Relaxed structures: amorphous Si83B17 oxynitride with 39% N

A learned potential made each cell by melting and quenching, and DFT then relaxed it at 0 K.

A cell of the glass, with its volume free (B6N24O37Si32), relaxed in r2SCAN+rVV10:
99
Lattice="10.8485 0 0 0 10.8485 0 0 0 10.8485" pbc="T T T"
N 6.986 10.377 0.038
Si 5.258 6.11 0.143
N 1.534 5.52 0.189
O 0.12 3.154 0.279
N 4.465 4.494 0.311
O 2.905 9.061 0.374
O 1.05 10.815 0.446
Si 0.114 6.643 0.515
Si 8.627 10.367 0.534
Si 6.839 1.131 0.672
O 8.508 1.151 0.907
O 4.909 7.419 1.14
O 0.59 8.079 1.092
Si 0.675 4.374 1.166
Si 1.55 9.39 1.152
O 10.417 5.514 1.595
O 8.813 9.482 1.864
O 3.426 2.068 2.047
O 6.118 1.247 2.095
O 1.246 3.538 2.415
O 1.822 9.606 2.707
Si 2.002 2.202 2.816
Si 4.768 1.53 2.906
O 9.762 7.752 3.444
Si 8.808 9.067 3.414
N 4.19 0.145 3.647
O 7.4 3.873 3.717
Si 2.497 10.572 3.825
N 1.558 1.126 3.921
N 5.119 2.837 3.917
O 7.365 8.541 3.975
B 6.103 3.931 4.1
O 9.492 2.263 4.205
O 2.725 4.494 4.222
O 9.674 5.04 4.203
O 1.033 6.458 4.241
O 9.266 10.393 4.263
Si 10.264 6.54 4.383
Si 8.811 3.72 4.514
Si 4.078 3.823 4.793
N 5.367 4.973 4.801
B 4.44 10.222 4.834
Si 9.276 0.916 5.136
N 3.137 9.575 5.107
Si 2.073 5.661 5.178
Si 6.686 8.689 5.443
N 5.674 10.079 5.558
N 3.343 6.707 5.734
O 9.892 7.037 5.876
N 7.786 1.243 6.039
Si 4.986 6.111 5.991
O 6.011 7.335 5.989
O 8.498 3.629 6.118
Si 2.733 8.29 6.139
O 10.402 0.782 6.313
O 3.625 3.359 6.263
O 1.269 5.006 6.437
N 1.047 8.362 6.613
N 7.762 9.324 6.598
B 7.843 2.545 6.688
B 10.534 7.916 6.703
Si 6.833 10.774 6.653
O 1.314 2.491 7.224
O 5.033 5.215 7.387
Si 0.415 1.206 7.61
Si 4.116 3.893 7.718
Si 1.338 4.041 7.744
B 8.319 8.671 7.739
O 3.174 8.796 7.679
N 9.708 8.355 7.821
N 7.273 2.825 7.959
Si 1.624 9.119 8.08
N 6.34 0.191 8.296
O 4.693 2.507 8.307
N 1.132 10.704 8.422
O 7.986 5.733 8.513
O 0.01 4.236 8.654
N 2.761 4.35 8.687
Si 6.092 1.826 8.77
Si 7.62 4.206 8.911
N 7.531 8.414 8.959
N 10.444 1.604 9.115
O 0.986 8.303 9.356
Si 10.18 8.436 9.452
Si 6.425 9.689 9.454
Si 10.211 3.162 9.709
O 6.196 4.393 9.683
Si 7.986 6.881 9.709
O 4.964 9.122 9.771
Si 0.215 0.183 9.884
N 3.956 6.657 9.894
O 8.722 3.707 9.991
Si 3.033 5.246 10.175
N 9.765 9.941 10.177
N 9.626 7.067 10.319
N 5.987 2.179 10.48
B 5.474 3.596 10.55
Si 4.103 8.15 10.723
O 6.875 6.455 10.819

A cell of the glass, with its volume free (B7N25O39Si33), relaxed in r2SCAN+rVV10:
104
Lattice="10.9955 0 0 0 10.9955 0 0 0 10.9955" pbc="T T T"
O 4.145 9.033 0.087
O 10.547 9.484 0.193
Si 7.008 9.66 0.183
O 1.947 10.015 0.241
O 2.58 2.968 0.28
Si 10.548 5.148 0.283
Si 9.478 8.133 0.257
Si 4.049 2.207 0.383
O 7.755 0.014 0.687
Si 2.496 4.532 0.678
Si 6.494 3.882 0.809
O 1.011 5.077 0.935
Si 2.524 8.558 0.922
B 4.834 8.556 1.239
N 7.671 2.747 1.469
N 6.203 8.809 1.503
N 9.533 5.029 1.686
Si 7.411 1.081 1.891
N 9.745 7.992 1.948
Si 10.912 9.275 1.926
O 10.222 2.139 2.019
N 3.788 7.939 1.977
N 4.42 2.292 2.08
O 3.237 4.727 2.114
Si 9.121 3.412 2.248
O 5.821 4.566 2.169
O 1.356 8.635 2.155
O 10.814 10.797 2.444
O 5.992 0.512 2.513
B 9.922 0.885 2.509
Si 4.45 3.86 2.744
Si 9.205 6.456 2.703
O 7.61 6.746 2.722
B 4.847 1.175 2.827
N 8.605 0.645 3.047
Si 6.788 8.116 3.011
Si 3.909 7.618 3.644
O 7.778 9.122 3.821
O 5.51 7.707 3.925
N 9.143 3.656 3.974
N 4.065 0.828 4.068
O 6.911 2.509 4.154
O 9.726 6.203 4.22
O 3.291 9.055 4.247
O 4.264 3.585 4.346
O 3.24 6.306 4.283
Si 8.265 10.574 4.344
Si 3.007 10.587 4.379
O 0.812 4.677 4.58
B 8.122 2.993 4.694
Si 10.202 4.747 4.862
N 1.562 0.077 4.99
Si 4.021 2.214 5.196
O 9.666 10.635 5.151
O 7.072 0.103 5.327
Si 2.049 5.605 5.285
O 1.204 7.011 5.425
Si 6.753 1.665 5.595
Si 0.114 10.54 5.849
B 1.664 1.149 6.061
N 8.12 2.535 6.074
B 1.401 8.135 6.083
O 5.294 1.935 6.19
N 2.653 2.151 6.185
N 0.198 8.929 6.308
O 9.817 4.442 6.463
N 2.574 4.922 6.664
O 2.578 8.51 6.718
N 0.548 0.82 6.919
Si 8.926 3.307 7.33
Si 2.552 3.469 7.412
Si 10.734 8.445 7.855
O 10.905 6.829 8.032
N 6.333 8.141 8.139
O 9.744 2.242 8.226
O 9.194 8.863 8.165
O 1.326 2.884 8.349
O 7.765 3.865 8.318
Si 2.683 8.778 8.32
Si 0.253 1.692 8.364
O 3.846 3.367 8.431
Si 5.189 7.066 8.514
O 3.621 10.041 8.692
N 8.367 6.372 8.76
Si 7.867 8.02 8.762
N 5.626 5.484 8.895
N 3.552 7.377 8.895
N 1.024 9.096 8.861
Si 9.993 5.954 9.044
Si 7.297 5.123 9.214
Si 4.478 4.345 9.542
O 0.345 0.658 9.665
N 10.32 4.524 9.772
B 2.964 6.662 10.033
O 6.054 10.11 9.968
Si 0.792 10.182 10.14
Si 4.458 10.399 10.062
N 3.274 5.323 10.35
N 8.065 8.511 10.475
O 10.263 6.842 10.633
N 4.059 0.736 10.799
N 5.22 3.372 10.757
O 7.335 4.907 10.842
O 2.11 7.378 10.866

A cell of the glass, with its volume free (B7N25O39Si33), relaxed in r2SCAN+rVV10:
104
Lattice="11.0381 0 0 0 11.0381 0 0 0 11.0381" pbc="T T T"
O 8.536 0.715 0.22
Si 2.818 5.641 0.449
O 8.053 6.218 0.413
N 10.869 2.285 0.473
N 4.162 4.637 0.605
O 3.263 10.109 0.676
Si 8.709 7.633 0.794
Si 1.289 1.594 0.896
B 10.019 3.441 0.917
O 10.27 7.416 1.101
Si 3.992 3.011 1.271
O 2.41 2.691 1.392
N 1.766 6.156 1.516
O 1.231 8.873 1.643
Si 8.018 0.884 1.754
Si 0.684 7.357 1.846
Si 2.248 10.063 1.948
O 1.397 0.406 2.026
O 6.98 2.129 1.977
O 7.013 10.649 1.958
N 9.78 4.005 2.104
O 7.983 8.295 2.178
N 4.715 2.721 2.866
O 9.132 0.761 2.971
B 6.017 2.116 2.962
Si 7.13 9.427 2.964
B 10.143 4.642 3.213
O 3.941 7.265 3.339
O 3.185 9.837 3.253
N 0.364 7.339 3.571
O 5.727 9.071 3.605
N 0.524 4.634 3.845
O 4.149 5.024 3.868
Si 4.163 8.746 3.94
O 9.204 5.399 3.975
B 10.805 8.484 3.965
B 1.099 3.354 4.08
B 3.511 6.191 4.071
O 6.29 1.457 4.15
O 0.204 2.287 4.218
N 10.272 9.61 4.227
Si 3.978 3.478 4.324
O 2.416 3.083 4.391
Si 9.404 10.963 4.38
O 7.725 10.355 4.523
Si 0.848 6.083 4.671
N 2.482 6.366 5.109
Si 6.714 0.509 5.34
Si 10.408 2.338 5.608
Si 9.367 5.239 5.559
N 3.933 8.704 5.618
N 9.72 0.782 5.85
O 4.614 3.321 5.867
O 9.459 3.627 5.862
N 10.795 6.147 6.025
O 8.063 5.857 6.312
Si 2.941 7.451 6.349
N 5.599 10.915 6.439
O 7.372 1.413 6.567
O 0.494 2.407 6.763
Si 4.303 9.906 6.777
N 1.453 8.112 7.117
O 2.85 10.562 7.056
Si 11.011 7.159 7.399
Si 4.356 3.145 7.51
O 1.902 4.81 7.485
N 4.119 6.859 7.454
Si 9.981 0.321 7.597
O 2.888 2.443 7.614
O 0.363 10.622 7.581
Si 6.308 0.902 7.728
Si 1.498 3.202 7.685
Si 8.151 6.615 7.732
N 9.464 7.765 7.783
Si 1.659 9.716 7.777
N 7.055 7.87 8.179
O 4.784 9.277 8.215
N 5.259 2.008 8.356
Si 5.367 7.79 8.377
N 8.957 10.316 8.547
N 4.59 4.391 8.71
O 0.118 6.288 8.793
Si 8.508 8.727 8.829
N 9.701 1.569 8.852
O 8.228 5.472 8.86
Si 3.927 5.937 8.854
Si 1.23 5.178 8.988
O 6.944 0.527 9.191
N 0.745 3.548 9.178
O 2.084 9.623 9.351
O 4.155 0.296 9.627
Si 8.515 0.555 9.634
B 4.714 1.53 9.686
O 4.999 6.899 9.722
N 2.524 5.871 9.834
Si 10.441 2.762 9.889
Si 5.16 3.978 10.311
Si 2.826 10.721 10.283
Si 8.143 4.965 10.409
O 1.796 0.908 10.531
O 6.709 4.231 10.532
O 8.525 8.588 10.492
N 9.4 3.88 10.644
N 4.738 2.382 10.837

A cell of the glass, with its volume free (B7N25O39Si33), relaxed in r2SCAN+rVV10:
104
Lattice="11.0747 0 0 0 11.0747 0 0 0 11.0747" pbc="T T T"
N 0.563 3.586 0.025
Si 4.69 9.117 0.105
Si 2.301 3.833 0.309
N 1.966 5.588 0.27
Si 3.265 6.677 0.254
B 8.956 6.567 0.366
B 6.509 7.188 0.444
Si 0.298 5.259 0.478
N 10.988 9.576 0.779
O 5.122 1.921 0.908
O 3.541 8.214 0.9
N 5.742 10.254 0.868
O 4.415 5.77 0.97
Si 7.501 10.262 1.194
O 8.949 6.645 1.731
B 0.399 8.785 1.678
Si 5.665 0.685 1.775
N 6.282 6.993 1.832
O 2.526 3.524 1.918
N 7.402 0.629 2.147
O 0.024 5.343 2.082
B 5.17 6.11 2.112
O 7.957 9.03 2.115
Si 7.773 7.478 2.502
N 0.872 7.986 2.61
O 4.703 0.662 3.085
Si 0.528 6.467 3.162
Si 2.063 3.994 3.418
N 4.854 5.611 3.352
Si 8.176 0.891 3.712
N 1.934 5.711 3.81
O 0.695 3.239 3.909
O 9.511 1.821 3.979
N 8.038 7.118 4.089
O 9.289 4.332 4.234
O 3.303 3.66 4.42
O 10.546 6.557 4.403
O 8.502 10.507 4.505
Si 5.288 0.655 4.591
Si 10.308 3.112 4.623
N 6.886 1.218 4.747
Si 4.437 4.821 4.742
Si 9.102 5.871 4.679
O 5.668 10.193 5.093
O 5.621 3.979 5.444
Si 2.246 6.249 5.451
O 2.081 7.874 5.529
Si 7.218 10.668 5.546
O 5.776 7.296 5.583
Si 7.367 7.375 5.606
O 4.415 1.513 5.658
N 3.793 5.824 6.025
N 8.197 5.924 6.141
O 1.069 5.512 6.27
N 1.624 10.677 6.31
Si 5.174 2.76 6.42
N 10.604 3.189 6.392
O 7.654 8.83 6.385
Si 1.554 8.952 6.586
B 0.124 10.56 6.573
O 10.399 0.543 6.747
N 10.903 9.153 6.775
Si 4.929 6.828 6.899
O 6.575 2.32 6.998
B 2.234 0.51 7.17
Si 0.537 4.375 7.275
N 7.186 10.877 7.285
Si 10.141 1.943 7.507
O 4.207 8.133 7.549
B 7.329 9.522 7.611
O 4.315 3.306 7.669
Si 7.716 5.582 7.721
N 2.615 1.291 8.112
Si 7.133 1.31 8.09
O 1.831 3.879 8.1
N 6.195 6.401 8.057
O 8.691 1.741 8.188
O 10.715 5.216 8.327
N 1.76 8.641 8.276
Si 3.009 2.862 8.537
O 7.825 4.192 8.508
N 8.61 6.786 8.533
Si 0.014 8.698 8.469
O 7.109 8.989 8.816
O 10.957 2.318 8.851
Si 3.302 8.359 8.883
Si 10.19 6.57 9.051
Si 7.148 7.408 9.221
O 10.451 9.959 9.297
N 6.489 1.91 9.578
O 3.379 6.976 9.724
O 3.944 9.572 9.799
Si 7.54 3.321 9.861
N 3.504 3.145 10.236
Si 10.509 2.509 10.417
Si 5.23 2.732 10.585
O 8.983 3.129 10.592
O 5.684 7.875 10.616
N 10.164 6.183 10.746
O 6.321 3.994 10.771
N 7.704 6.96 10.818
Si 10.13 10.509 10.807
O 10.505 1.001 11.005
O 8.504 10.364 11.007

A cell of the glass, with its volume free (B6N24O37Si32), relaxed in r2SCAN+rVV10:
99
Lattice="10.496 0 0 0 10.496 0 0 0 10.496" pbc="T T T"
Si 3.217 8.031 0
Si 1.299 1.472 0.122
N 10.47 8.462 0.501
O 8.571 10.292 0.548
N 7.861 7.455 0.575
O 4.074 9.163 0.845
O 2.929 4.127 0.946
N 2.068 7.028 0.866
Si 7.769 1.159 0.959
Si 4.616 4.357 0.983
Si 9.7 5.097 0.966
B 0.66 7.353 1.045
Si 8.801 8.71 1.075
Si 3.378 0.052 1.347
N 7.978 5 1.259
B 7.429 6.396 1.325
Si 2.661 5.622 1.628
O 0.752 1.473 1.691
N 4.319 5.887 1.708
O 6.591 0.553 1.919
N 5.666 3.324 1.911
O 10.475 4.005 1.912
N 10.438 6.393 1.897
N 8.494 2.321 2.014
O 2.055 9.829 2.006
Si 7.412 3.693 2.245
O 3.993 1.052 2.438
Si 10.183 2.502 2.367
N 6.519 6.632 2.573
B 5.123 6.218 2.785
N 8.613 8.699 2.88
Si 4.77 2.329 3.055
O 2.133 5.475 3.254
Si 7.089 8.055 3.388
Si 6.606 0.32 3.53
Si 0.612 6.341 3.476
Si 1.585 9.415 3.483
O 3.718 3.343 3.733
O 1.165 7.856 3.682
O 6.033 9.289 3.668
N 7.374 4.232 3.891
O 10.482 2.53 3.981
N 0.227 10.328 4.017
O 5.773 1.596 4.127
N 4.831 5.802 4.136
Si 9.181 9.651 4.211
O 8.043 0.347 4.302
Si 3.426 4.793 4.431
Si 6.549 5.706 4.407
O 2.826 9.776 4.484
O 10.29 5.76 4.763
Si 0.414 1.304 4.921
N 7.253 7.193 4.859
B 7.465 3.755 5.223
O 1.954 1.256 5.431
B 2.248 10.408 5.569
N 2.67 4.722 5.819
N 9.251 8.861 5.77
O 8.093 2.809 5.889
O 6.71 4.773 5.96
O 9.983 1.142 6.24
Si 7.952 7.847 6.258
Si 10.178 6.027 6.417
O 0.674 7.258 6.641
N 1.721 9.561 6.631
Si 0.194 8.797 6.783
Si 8.84 1.942 7.049
N 8.576 6.374 7.02
O 6.703 8.543 7.077
Si 2.201 4.633 7.341
O 0.441 4.945 7.383
Si 7.162 5.482 7.448
B 5.563 7.836 7.434
O 4.296 8.382 7.398
O 7.737 0.901 7.676
N 5.779 6.423 7.809
Si 2.966 9.271 7.788
O 3.449 0.334 7.869
O 9.551 2.893 8.114
O 1.799 3.362 8.27
O 3.133 5.542 8.336
O 10.143 8.964 8.304
O 7.286 4.199 8.396
N 5.274 2.224 8.484
Si 6.575 1.041 8.804
Si 0.248 3.716 8.887
Si 4.595 5.864 8.94
Si 4.177 1.022 9.121
Si 6.258 3.344 9.348
N 2.241 8.727 9.258
O 5.508 10.433 9.369
Si 0.598 9.229 9.598
O 0.576 0.324 9.76
N 5.24 4.576 9.934
O 10.158 4.991 9.879
O 4.394 7.151 9.874
N 7.205 2.032 10.09
O 0.546 2.784 10.182
N 3.041 1.099 10.484

A cell of the glass, with its volume free (B7N23O38Si31), relaxed in r2SCAN+rVV10:
99
Lattice="10.5864 0 0 0 10.5864 0 0 0 10.5864" pbc="T T T"
N 5.256 9.81 0.004
Si 3.763 5.144 0.243
O 2.498 8.798 0.259
Si 3.591 10.043 0.373
O 0.794 3.562 0.504
O 5.817 7.216 0.524
Si 6.465 8.804 0.63
Si 8.695 4.085 0.724
N 9.259 10.242 0.861
O 5.706 2.197 1.212
O 9.381 2.994 1.733
O 8.423 5.297 1.766
N 3.572 0.333 1.856
Si 0.418 2.836 1.914
N 3.486 5.078 1.923
N 1.094 1.206 1.97
B 2.517 1.328 2.046
N 7.013 9.086 2.228
Si 4.67 1.655 2.288
N 3.25 2.584 2.324
Si 8.574 10.02 2.338
B 2.693 3.876 2.517
O 6.168 4.942 2.781
Si 4.725 5.664 2.992
O 7.906 0.774 3.055
N 1.311 3.797 3.087
Si 7.659 5.5 3.195
O 4.977 7.285 3.178
Si 0.421 0.387 3.381
N 9.878 9.664 3.501
O 5.539 1.695 3.637
O 7.525 7.039 3.611
Si 6.347 8.154 3.567
O 10.464 1.814 4.007
Si 7.053 1.46 4.21
N 1.025 7.389 4.27
O 4.202 4.983 4.375
N 1.494 10.242 4.506
Si 0.957 2.935 4.572
N 8.348 4.893 4.648
Si 0.403 8.872 4.661
B 8.981 3.623 5.035
N 8.105 2.519 5.089
B 3.418 5.659 5.245
B 1.189 6.431 5.177
N 6.246 8.86 5.197
O 2.194 2.117 5.279
O 2.092 5.361 5.276
O 4.042 0.087 5.485
Si 2.46 0.491 5.624
N 10.401 3.718 5.591
N 6.696 0.86 5.795
O 4.013 6.539 6.123
B 7.243 8.342 6.142
Si 5.519 10.272 6.068
Si 7.741 5.472 6.161
O 7.696 7.063 6.156
B 7.643 1.826 6.285
O 0.042 8.819 6.337
O 0.414 6.331 6.491
O 6.237 5.011 6.631
Si 10.511 4.728 6.929
O 7.741 9.118 7.148
O 2.001 0.151 7.16
Si 4.922 5.766 7.225
N 8.885 4.958 7.385
O 8.08 2.188 7.51
Si 0.3 7.724 7.489
O 3.884 4.585 7.699
O 5.32 10.09 7.692
O 2.501 2.368 8.138
Si 2.571 3.922 8.337
N 0.953 4.522 8.288
O 5.353 6.889 8.306
N 9.527 7.369 8.488
O 1.633 7.827 8.457
Si 2.133 0.845 8.63
Si 8.494 8.776 8.566
Si 8.858 5.843 8.832
O 9.539 9.95 8.761
Si 5.157 0.229 9.148
Si 7.814 2.145 9.095
N 6.121 1.676 9.253
O 7.377 5.86 9.391
N 3.487 0.434 9.533
Si 6.352 7.076 9.572
O 0.913 0.607 9.661
O 9.231 1.686 9.676
N 7.318 8.492 9.724
O 2.624 4.305 9.96
Si 0.82 4.792 10.043
Si 2.164 7.458 9.987
Si 9.923 0.264 10.078
O 9.642 4.944 10.075
O 3.544 6.581 10.094
N 7.557 3.434 10.257
O 5.063 4.323 10.31
Si 5.953 2.958 10.431
O 1.083 6.344 10.537
